Relaxed structures: amorphous W61Co24B15

A learned potential made each cell by melting and quenching, and DFT then relaxed it at 0 K.

A cell of the glass, with its volume free (B15Co23W60), relaxed in r2SCAN:
98
Lattice="10.9368 0 0 0 10.9368 0 0 0 10.9368" pbc="T T T"
W 4.654 10.097 0.098
W 10.092 3.352 0.236
W 8.538 7.872 0.449
B 1.366 2.766 0.68
Co 3.426 3.654 0.727
B 6.766 9.436 0.704
B 10.83 7.516 0.788
W 3.743 7.886 0.882
W 6.448 0.979 1.034
B 0.969 6.103 1.037
W 5.556 5.287 1.053
W 9.114 1.198 1.293
Co 7.639 3.446 1.504
B 7.595 6.069 1.598
W 10.801 9.881 1.645
B 4.306 0.81 1.788
W 9.785 5.64 1.753
W 6.055 7.638 2.042
Co 0.544 1.457 2.058
W 3.103 5.747 2.093
B 9.823 7.961 2.296
W 2.589 10.303 2.346
Co 2.756 2.062 2.357
W 5.165 3.044 2.413
W 8.213 9.809 2.357
W 1.081 4.188 2.51
W 1.01 7.506 2.87
W 5.448 9.988 2.893
W 9.634 3.172 3.108
Co 8.259 7.193 3.148
W 7.346 1.592 3.494
W 7.329 4.898 3.523
W 3.536 8.07 3.693
B 0.931 9.736 3.938
W 9.87 0.661 4.078
W 4.354 0.989 4.114
W 4.778 5.653 4.171
W 3.178 3.438 4.447
W 10.123 5.718 4.368
W 9.75 8.832 4.386
W 1.543 1.24 4.462
Co 7.422 10.172 4.569
W 6.387 7.625 4.71
Co 0.235 3.542 5.009
W 1.96 5.614 4.983
W 5.816 3.302 5.091
Co 2.631 10.065 5.275
W 8.449 3.011 5.72
W 1.054 7.894 5.693
Co 6.585 1.087 5.849
Co 8.533 6.96 5.756
W 5.279 9.741 5.75
Co 0.289 10.36 5.972
B 7.762 8.869 6.117
Co 8.876 10.725 6.244
W 3.667 7.655 6.278
Co 7.29 5.149 6.526
B 4.165 2.974 6.614
B 1.717 0.571 6.659
W 10.544 1.845 6.834
W 1.955 3.18 6.774
W 4.332 5.11 6.762
W 3.919 0.852 6.985
W 10.489 5.42 6.968
W 9.821 8.699 7.206
Co 6.226 7.399 7.254
B 6.062 0.045 7.453
W 6.152 2.968 7.735
W 1.867 9.332 7.899
W 8.068 1.096 8.012
W 1.96 5.669 8.051
Co 7.374 9.492 8.07
B 0.421 7.346 8.175
W 8.856 3.841 8.397
W 4.78 9.333 8.384
Co 10.439 10.885 8.406
Co 1.767 1.04 8.586
W 8.462 6.887 8.559
Co 4.022 7.064 8.625
W 6.039 5.327 8.844
W 3.618 3.264 8.916
W 0.653 3.256 9.025
B 3.413 10.908 9.099
W 5.569 0.96 9.38
B 9.716 1.786 9.423
W 10.492 8.842 9.814
W 10.465 5.884 9.981
W 1.813 7.295 10.132
W 6.142 7.765 10.085
Co 7.781 2.323 10.186
Co 3.882 5.515 10.228
W 8.388 10.503 10.339
W 1.968 9.886 10.545
Co 0.267 0.928 10.624
Co 5.59 3.22 10.587
W 7.897 5.095 10.594
Co 1.671 4.676 10.714
W 2.977 1.393 10.878

A cell of the glass, with its volume free (B15Co25W62), relaxed in r2SCAN:
102
Lattice="11.0817 0 0 0 11.0817 0 0 0 11.0817" pbc="T T T"
B 8.002 0.577 0.486
W 0.085 5.841 0.638
W 5.499 2.799 0.704
W 6.535 7.025 0.682
Co 9.34 7.763 0.713
B 1.468 10.447 0.684
W 10.107 1.255 0.948
W 1.199 3.192 0.946
W 5.986 0.294 1.376
Co 4.922 5.123 1.393
B 1.427 0.962 1.468
W 2.468 5.633 1.565
Co 3.43 3.176 1.791
W 9.769 3.856 1.832
W 4.101 7.71 1.807
W 7.319 4.666 1.995
W 0.641 8.231 1.979
W 3.191 10.262 2.01
W 8.715 10.124 2.132
B 4.255 1.342 2.208
Co 6.003 9.196 2.384
W 7.981 1.87 2.568
B 0.617 4.798 2.646
Co 7.86 7.823 2.571
W 0.214 10.621 2.795
W 9.762 6.299 2.881
B 3.889 4.887 3.085
B 7.064 10.989 3.435
W 2.435 1.435 3.546
W 10.977 2.014 3.485
W 5.244 3.135 3.48
Co 2.101 3.919 3.628
W 5.76 6.164 3.635
B 3.428 6.653 3.698
W 4.779 11.033 4.07
W 1.139 6.612 4.211
Co 4.584 8.41 4.197
Co 7.636 3.913 4.278
Co 9.046 0.107 4.415
W 9.981 8.635 4.405
W 1.862 9.343 4.359
Co 7.999 6.509 4.49
W 10.673 4.389 4.683
W 7.199 9.189 4.754
W 6.756 1.526 4.927
W 3.7 4.997 5.29
B 10.146 6.474 5.438
Co 4.091 2.548 5.538
B 3.657 9.549 5.487
W 9.285 2.372 5.645
W 0.322 11.058 5.684
W 1.356 2.66 5.891
W 3.096 7.386 6.031
W 3.126 0.499 6.107
W 5.844 6.855 6.244
W 8.34 4.946 6.313
Co 5.287 9.466 6.419
Co 9.282 9.954 6.642
W 5.885 3.992 6.655
W 8.432 7.644 6.677
W 1.285 5.45 6.793
W 0.194 8.072 6.757
Co 5.435 0.824 6.941
B 3 3.783 7.036
W 7.922 0.76 7.166
Co 10.574 3.941 7.256
W 2.302 9.521 7.379
W 10.682 1.641 7.821
B 6.246 2.301 8.003
Co 4.011 5.311 7.969
Co 1.998 0.838 8.151
W 9.767 5.923 8.283
W 6.807 9.61 8.34
Co 0.046 10.341 8.329
W 8.192 3.342 8.383
Co 2.079 7.158 8.444
W 4.429 8.054 8.396
W 3.987 2.336 8.472
Co 1.602 3.241 8.479
Co 4.218 10.713 8.622
W 6.819 6.142 8.69
W 9.315 8.674 8.94
B 0.867 8.708 9.069
Co 5.822 3.798 9.366
W 9.085 0.465 9.557
W 6.302 0.894 9.71
W 1.699 5.207 9.782
Co 11.02 7.167 9.789
B 6.144 7.961 9.818
Co 2.247 10.085 9.83
W 10.397 3.461 10.026
W 0.793 1.091 10.208
W 4.34 6.259 10.31
Co 3.468 3.783 10.531
W 8.706 5.59 10.74
W 4.792 9.445 10.791
B 6.434 4.858 10.934
W 7.588 9.483 10.894
W 10.719 9.603 10.93
W 3.44 1.019 11.027
W 7.95 2.842 10.976
W 2.206 7.973 10.95

A cell of the glass, with its volume free (B15Co23W60), relaxed in r2SCAN:
98
Lattice="10.9262 0 0 0 10.9262 0 0 0 10.9262" pbc="T T T"
W 3.402 6.219 0.112
W 1.908 0.343 0.32
Co 8.207 1.423 0.319
W 3.121 3.205 0.342
Co 2.465 8.687 0.397
W 7.288 3.868 0.629
W 0.592 2.643 0.747
W 0.674 7.093 0.665
W 9.865 5.052 0.79
W 6.664 8.705 1.2
B 9.297 2.83 1.333
W 6.144 0.259 1.378
B 4.593 7.693 1.368
B 3.519 1.278 1.771
W 5.299 2.699 1.755
W 10.1 0.56 1.984
W 1.699 4.928 1.961
W 9.494 8.355 2.098
W 4.979 5.287 2.186
W 1.042 9.509 2.219
W 3.892 9.871 2.165
W 7.674 6.346 2.3
B 8.625 4.16 2.558
W 2.767 7.246 2.67
Co 1.794 1.13 2.836
W 7.757 1.922 2.781
Co 10.622 6.094 2.848
B 6.88 4.156 2.902
W 10.61 3.248 3.276
W 2.886 3.171 3.446
W 7.81 10.015 3.382
Co 4.5 1.018 3.541
W 5.579 7.917 3.604
B 10.129 9.929 3.632
B 2.474 9.109 3.852
W 0.372 7.927 4.292
W 5.465 3.243 4.413
Co 9.252 5.605 4.472
W 3.998 5.62 4.626
Co 6.621 5.637 4.587
Co 8.099 7.599 4.574
W 9.548 1.041 4.843
B 2.883 1.272 4.834
W 8.111 3.431 4.84
W 1.208 5.204 4.818
W 1.074 10.62 4.784
Co 6.71 0.856 4.879
W 4.113 9.999 5.038
Co 2.962 7.736 5.199
B 10.287 3.984 5.498
W 0.921 2.26 5.568
Co 6.991 9.547 5.718
W 9.476 9.461 5.727
Co 4.649 1.446 5.903
W 5.666 7.567 6.214
W 3.14 3.365 6.293
W 10.011 6.822 6.563
Co 8.776 4.68 6.707
W 5.487 4.752 6.783
B 7.986 8.066 6.761
W 1.14 8.738 6.8
W 6.76 2.428 6.898
W 2.648 0.471 7.001
W 2.764 6.141 7.006
Co 10.903 0.199 7.196
W 9.588 2.357 7.296
W 0.564 4.419 7.427
W 5.595 10.743 7.383
Co 8.228 0.093 7.615
W 3.785 8.905 7.648
W 7.546 6.378 8.073
B 8.035 4.034 8.399
W 9.621 9.042 8.384
W 4.662 2.071 8.575
W 4.847 6.645 8.707
W 1.508 2.161 8.795
W 3.394 4.368 8.854
Co 9.718 5.503 8.851
Co 0.261 7.254 8.873
W 6.848 8.78 8.875
W 1.534 9.891 9.038
B 3.531 0.111 9.094
Co 7.57 2.163 9.128
Co 6.168 4.267 9.185
Co 2.437 7.459 9.218
W 10.334 0.677 9.715
Co 6.442 0.133 9.781
W 9.737 3.253 9.789
W 1.121 4.893 10.038
B 8.092 5.195 9.981
W 4.575 9.11 10.245
B 6.116 2.069 10.55
W 8.874 7.369 10.541
Co 4.326 0.919 10.835
W 6.268 6.431 10.807
Co 10.867 9.317 10.849
B 4.983 4.465 10.876
W 8.517 10.044 10.868

A cell of the glass, with its volume free (B15Co25W62), relaxed in r2SCAN:
102
Lattice="11.0595 0 0 0 11.0595 0 0 0 11.0595" pbc="T T T"
W 0.172 2.324 0.335
W 6.051 6.529 0.298
B 2.32 6.145 0.742
Co 7.385 8.576 0.917
Co 2.567 10.076 0.932
W 8.679 2.95 1.123
W 2.393 3.612 1.084
W 8.606 5.838 1.055
Co 6.306 10.735 1.202
W 8.939 10.917 1.205
B 1.04 0.525 1.285
W 4.658 1.685 1.371
W 11.057 6.879 1.389
W 6.076 4.022 1.665
Co 2.214 7.915 1.837
W 4.794 8.926 1.836
W 4.188 6.1 2.144
W 10.547 4.216 2.366
W 0.328 9.817 2.358
Co 2.424 1.115 2.546
Co 10.784 1.45 2.58
W 7.285 1.364 2.707
W 9.25 8.398 2.661
W 1.766 5.465 2.938
W 6.968 6.965 2.92
Co 3.704 3.49 3.016
Co 7.144 9.651 3.153
W 4.908 11.052 3.518
B 9.405 2.575 3.566
W 7.893 4.424 3.627
B 2.908 7.551 3.61
Co 0.809 7.571 3.844
W 1.184 2.945 3.912
Co 9.784 6.286 3.876
W 2.514 9.745 3.876
W 9.273 11.015 3.98
W 5.642 2.656 4.121
Co 5.34 5.234 4.1
W 4.946 8.06 4.415
Co 0.737 0.418 4.532
B 3.474 6.159 4.486
B 10.348 1.816 5.011
W 3.08 1.279 5.066
W 8.057 2.123 5.331
W 8.41 8.368 5.28
W 10.913 9.172 5.289
W 3.646 3.955 5.402
W 10.004 4.09 5.362
Co 6.773 6.546 5.476
W 6.932 10.63 5.496
W 1.437 5.33 5.619
B 8.607 5.877 5.657
W 2.277 7.859 5.972
W 4.272 10.145 6.103
W 6.659 4.31 6.219
W 4.418 6.326 6.535
W 10.475 6.762 6.544
W 5.362 1.752 6.56
W 1.093 2.341 6.583
W 9.873 0.155 6.66
W 1.55 10.512 6.801
W 6.175 8.417 6.971
B 7.605 0.961 7.109
B 3.284 2.653 7.124
B 8.161 6.95 7.203
Co 9.574 2.578 7.316
B 2.408 4.204 7.33
Co 8.627 4.975 7.713
Co 0.751 8.373 7.948
W 0.156 4.395 7.977
Co 7.108 2.705 8.139
W 4.653 4.187 8.122
Co 6.437 6.185 8.147
W 8.835 9.127 8.067
W 3.334 0.763 8.167
W 3.633 8.809 8.27
W 6.097 10.902 8.326
W 2.292 6.177 8.526
Co 8.552 0.879 8.788
B 10.948 9.981 8.809
W 0.191 1.27 8.886
B 4.579 6.587 8.907
Co 2.272 3.228 9.147
W 10.314 6.551 9.245
Co 1.927 10.222 9.355
W 9.273 3.39 9.6
W 6.172 8.531 9.632
Co 4.85 2.267 9.653
Co 8 6.752 9.752
B 9.586 10.656 9.817
W 6.822 4.38 10.012
Co 7.612 10.317 10.25
W 4.541 10.564 10.45
W 1.158 8.193 10.47
B 9.396 1.309 10.556
W 3.959 4.898 10.571
W 0.725 4.985 10.715
W 3.689 7.707 10.744
W 2.493 1.224 10.757
W 6.927 1.628 10.753
W 9.599 8.604 10.89
Co 0.201 10.627 10.887

A cell of the glass, with its volume free (B15Co23W60), relaxed in r2SCAN:
98
Lattice="10.929 0 0 0 10.929 0 0 0 10.929" pbc="T T T"
W 3.055 7.896 0.049
W 4.404 5.273 0.233
B 10.682 5.466 0.25
W 5.772 9.352 0.155
W 8.861 4.261 0.396
Co 2.701 2.888 0.464
Co 7.863 0.029 0.644
Co 5.247 3.015 0.676
W 3.262 10.82 0.661
Co 0.631 7.14 1.207
W 10.087 9.237 1.308
Co 7.734 8.192 1.413
W 1.049 0.919 1.454
Co 7.378 2.482 1.658
W 5.488 0.609 1.781
W 9.622 1.735 1.802
W 6.778 4.836 1.844
W 5.256 7.198 1.762
W 0.605 4.032 1.936
B 2.859 4.384 1.903
B 4.105 9.154 1.974
W 9.347 6.352 2.27
W 1.711 9.22 2.296
B 8.283 9.887 2.411
W 2.661 6.49 2.592
W 3.445 2.326 2.74
B 5.673 2.774 2.766
Co 4.606 4.712 2.865
Co 7.673 0.631 3.018
W 6.151 9.295 3.2
W 9.096 3.936 3.4
W 3.439 10.708 3.571
Co 8.613 8.377 3.671
W 10.18 10.606 3.653
B 7.169 2.676 3.789
Co 0.285 5.482 3.933
W 6.767 6.43 3.896
W 0.167 7.831 3.882
W 0.651 2.103 3.967
W 3.978 8.161 4.285
W 2.421 4.228 4.374
B 7.813 10.259 4.541
W 5.715 0.907 4.563
W 5.204 3.319 4.923
W 8.73 1.471 5.119
W 9.064 6.38 5.249
Co 2.263 6.678 5.299
W 1.496 9.648 5.333
W 4.623 5.744 5.447
W 2.919 1.623 5.519
W 7.79 3.913 5.7
W 6.851 8.392 5.743
W 10.666 3.863 5.752
W 9.472 9.298 5.847
W 4.452 10.012 6.169
W 0.165 0.904 6.268
Co 7.04 10.815 6.489
B 1.579 4.88 6.578
W 0.284 6.942 6.646
Co 6.899 6.068 6.691
Co 3.483 3.849 6.757
Co 4.501 7.543 6.876
Co 5.906 3.746 7.201
W 4.923 1.441 7.366
B 7.331 2.238 7.508
Co 1.426 2.821 7.504
Co 9.428 2.879 7.554
W 2.34 8.418 7.677
B 8.09 9.405 7.671
W 2.139 0.198 7.761
W 9.029 0.578 7.908
W 8.81 7.192 7.965
W 10.795 9.525 8.019
W 2.649 5.814 8.309
W 10.847 4.908 8.5
W 6.256 8.27 8.452
W 8.031 4.56 8.605
W 5.396 5.645 8.614
B 4.067 7.571 8.878
W 6.746 0.091 8.995
W 4.063 9.979 9.054
W 3.958 3.369 9.229
Co 6.341 2.705 9.3
B 1.787 3.649 9.267
W 0.464 7.312 9.56
Co 1.999 1.413 9.78
W 8.495 9.105 9.939
Co 4.667 1.182 10.135
Co 8.458 2.084 10.238
W 10.192 0.386 10.289
B 5.078 7.299 10.269
W 1.273 9.7 10.295
W 0.059 2.97 10.422
B 6.486 4.353 10.443
W 7.104 6.533 10.577
W 1.883 5.254 10.801
Co 9.421 6.993 10.81
B 6.567 1.501 10.901

A cell of the glass, with its volume free (B15Co25W62), relaxed in r2SCAN:
102
Lattice="11.0696 0 0 0 11.0696 0 0 0 11.0696" pbc="T T T"
W 9.036 4.365 0.129
Co 9.211 1.465 0.368
W 1.396 9.693 0.385
W 4.356 6.668 0.568
Co 6.69 7.791 0.604
W 6.614 5.256 0.665
Co 0.796 1.028 0.815
W 8.398 9.678 0.795
B 0.27 7.315 0.945
Co 3.09 0.653 1.011
B 10.351 10.833 1.037
W 4.46 3.328 1.133
B 3.121 8.479 1.146
W 6.867 0.986 1.307
W 0.108 4.936 1.41
W 9.094 7.022 1.406
W 5.115 9.636 1.42
Co 1.977 3.015 1.518
Co 7.936 3.119 1.873
W 2.496 5.4 2.034
Co 10.765 9.012 1.99
W 10.358 2.453 2.247
B 0.435 10.933 2.435
W 2.5 9.965 2.829
W 4.726 0.943 2.908
Co 7.571 5.301 2.909
Co 9.551 11.011 2.886
W 6.575 7.626 2.992
W 4.96 5.495 3.144
W 0.342 6.972 3.206
W 3.507 7.645 3.176
W 7.158 10.272 3.292
W 1.859 1.43 3.477
W 6.011 3.185 3.464
Co 3.325 3.481 3.596
Co 8.998 8.694 3.582
W 0.779 3.984 3.822
W 8.069 1.636 3.899
Co 9.183 6.431 4.094
W 4.873 9.545 4.341
W 9.137 3.989 4.362
W 0.292 9.763 4.431
Co 2.532 5.741 4.508
B 3.316 0.149 4.554
B 1.602 7.55 4.875
W 10.815 1.553 5.012
Co 4.717 7.141 5.28
Co 4.399 4.697 5.437
Co 6.986 6.175 5.364
Co 6.959 8.708 5.424
W 8.972 10.549 5.45
W 6.213 0.626 5.536
W 4.161 2.136 5.728
W 0.154 5.847 5.672
W 2.708 9.171 5.875
W 6.614 3.67 5.99
W 9.291 7.962 6.035
B 4.185 10.874 5.984
W 2.02 3.586 6.116
B 10.627 3.565 6.154
B 0.66 8.089 6.303
W 2.064 0.624 6.427
W 8.561 2.074 6.574
W 8.966 5.142 6.873
W 2.448 6.605 6.865
W 11.063 10.114 7.164
B 4.587 3.732 7.337
W 5.261 5.894 7.424
W 7.227 10.263 7.412
W 4.887 8.493 7.517
Co 7.381 7.492 7.637
W 0.183 1.861 7.738
B 9.29 0.334 7.904
W 0.536 4.568 8.148
B 3.176 4.831 8.094
W 4.442 11.061 8.082
W 6.037 2.19 8.192
W 10.618 7.264 8.168
W 2.959 2.594 8.476
W 1.903 8.814 8.456
W 7.24 4.682 8.802
Co 9.05 9.239 8.779
W 9.169 2.751 9.026
B 9.549 5.129 9.07
B 1.52 6.498 9.087
Co 3.548 6.703 9.14
W 1.999 0.404 9.515
W 7.692 0.55 9.588
Co 5.864 6.898 9.606
W 4.797 4.29 9.745
W 6.51 9.296 9.783
W 10.453 11.059 9.831
W 8.397 6.969 9.923
W 3.835 9.219 10.227
Co 10.926 6.019 10.349
W 0.442 2.883 10.414
W 4.842 1.142 10.49
W 2.295 4.754 10.463
Co 10.517 8.495 10.566
Co 6.937 2.821 10.662
B 2.727 2.288 10.813
Co 1.906 7.317 10.897
